Relaxed structures from a DFT study of Ru(EtCp)2 adsorbed on amorphous SiO2 with 2.1 OSiMe3 and 2.1 OH per nm²

They can include metastable forms and reference structures, such as a clean host or a free molecule. Learned potentials proposed many of the starting structures, and made any amorphous part.

A slab (C23H54O60RuSi32), relaxed in r2SCAN+rVV10 with the first 34 atoms held:
170
Lattice="12.0481 0 0 -0.1842 12.0409 0 0 0 38" pbc="T T F"
H 6.495 8.504 5
H 1.397 2.37 5.221
H 5.891 4.253 5.189
H 11.44 11.547 5.236
O 0.269 11.591 5.618
O 0.771 2.226 5.933
O 8.161 3.645 6.092
H 10.633 4.226 6.212
Si 6.606 3.958 6.436
Si 6.571 8.685 6.449
Si 0.771 0.764 6.654
O 7.192 10.182 6.744
H 2.94 4.14 6.884
Si 9.444 3.98 7.027
O 5.941 2.668 7.147
O 7.549 7.546 7.092
O 5.076 8.57 7.086
O 2.237 0.405 7.21
O 6.488 5.182 7.481
O 9.145 0.083 7.704
O 11.695 0.874 7.784
O 9.067 5.368 7.81
O 3.884 10.753 7.875
O 9.703 2.679 7.951
Si 7.654 6.183 7.968
Si 7.948 10.878 8
Si 3.326 0.06 8.346
Si 10.2 1.178 8.301
Si 4.285 9.267 8.312
O 8.806 9.659 8.647
O 2.967 8.441 8.835
O 6.863 11.426 9.101
O 5.329 9.28 9.562
O 2.308 11.819 9.685
Si 3.028 4.286 8.321
O 3.063 5.884 8.427
O 4.475 1.157 8.659
Si 5.365 2.507 8.658
O 4.386 3.733 8.998
O 1.809 3.576 9.121
O 7.35 6.411 9.547
Si 2.864 7.006 9.537
O 6.562 2.619 9.75
O 10.342 1.096 9.909
O 1.39 6.751 10.17
Si 9.185 9.494 10.218
O 11.753 3.253 10.546
O 10.656 10.055 10.503
Si 1.321 3.292 10.642
O 4.128 7.019 10.567
O 9.034 7.973 10.697
Si 7.083 11.49 10.716
O 9.057 3.179 10.771
Si 10.466 2.36 10.929
Si 4.975 8.38 10.909
Si 7.614 2.449 10.964
Si 7.706 7.085 10.973
Si 1.993 0.271 11.136
O 7.931 0.869 11.07
O 8.133 10.342 11.099
O 1.981 1.907 11.204
O 0.3 11.825 11.369
O 6.415 7.947 11.498
O 1.745 4.571 11.581
Si 1.149 6.095 11.633
O 5.82 11.331 11.722
Si 11.358 10.65 11.829
O 4.002 9.222 11.882
O 11.684 6.049 12.219
O 8.085 6.083 12.181
O 2.704 11.558 12.261
O 10.724 1.872 12.441
O 7.057 2.863 12.428
O 0.116 9.391 12.451
O 1.875 7.195 12.598
O 10.287 11.321 12.858
Si 3.333 10.229 12.959
Si 1.067 8.419 13.333
Si 5.888 11.362 13.378
Si 10.219 0.766 13.51
H 2.613 3.105 13.6
Si 8.398 6.457 13.739
H 7.378 9.669 13.674
O 8.682 1.161 13.83
Si 7.283 1.975 13.78
O 6.123 0.853 13.882
Si 11.48 6.157 13.854
O 8.301 8.089 13.901
O 2.243 9.409 13.861
O 4.503 10.738 13.938
O 7.166 10.577 13.952
O 9.91 6.04 14.16
O 0.05 7.622 14.335
H 1.335 2.169 14.389
H 3.292 5.872 14.418
H 8.932 8.477 14.519
C 2.154 2.872 14.561
O 0.225 4.977 14.575
H 7.189 4.805 14.66
O 7.326 5.767 14.716
O 11.048 0.862 14.885
O 7.158 3.015 15.005
H 10.795 9.702 15
H 2.908 2.364 15.17
H 1.451 11.425 15.183
Si 1.547 4.41 15.407
C 2.879 5.712 15.417
H 9.307 10.449 15.615
H 2.509 6.672 15.785
C 10.361 10.251 15.838
H 3.703 5.408 16.068
Si 11.251 11.867 16.133
H 7.287 9.423 16.159
C 1.045 11.675 16.165
H 9.797 3.045 16.408
H 7.95 0.404 16.472
H 1.708 0.557 16.5
H 4.193 11.114 16.536
Si 7.369 2.82 16.659
H 10.402 9.612 16.724
H 6.234 0.632 16.773
H 9.061 4.6 16.804
H 6.325 7.042 16.935
H 1.345 10.884 16.856
C 7.228 1.005 17.032
C 9.043 3.531 17.033
H 3.164 8.686 16.973
H 0.155 3.274 17.074
H 5.015 3.348 17.139
C 0.947 4.024 17.125
H 6.012 4.809 17.21
C 7.261 9.054 17.173
C 5.977 3.748 17.467
C 4.062 10.659 17.506
H 0.535 4.907 17.618
C 6.727 7.797 17.594
C 3.506 9.363 17.741
C 10.877 0.542 17.758
H 9.804 0.733 17.792
H 1.749 3.63 17.755
H 11.393 1.474 17.995
H 7.378 0.804 18.096
H 9.335 3.398 18.077
H 1.955 6.93 18.204
C 7.7 9.756 18.338
H 3.637 6.457 18.424
H 8.159 10.732 18.355
Ru 5.551 9.402 18.47
H 6.023 3.665 18.556
H 10.93 11.867 18.551
C 4.395 11.226 18.774
H 5.013 0.159 18.941
C 2.719 6.719 18.955
C 6.822 7.718 19.024
H 8.051 5.261 19.137
C 3.494 9.117 19.154
H 5.652 5.993 19.441
H 2.39 5.849 19.525
C 7.43 8.935 19.474
C 4.051 10.276 19.785
C 6.478 6.551 19.89
C 2.939 7.92 19.862
C 7.679 5.625 20.095
H 1.986 8.197 20.329
H 7.648 9.181 20.503
H 8.496 6.156 20.587
H 7.414 4.762 20.711
H 3.611 7.653 20.684
H 4.175 10.409 20.849
H 6.121 6.913 20.859
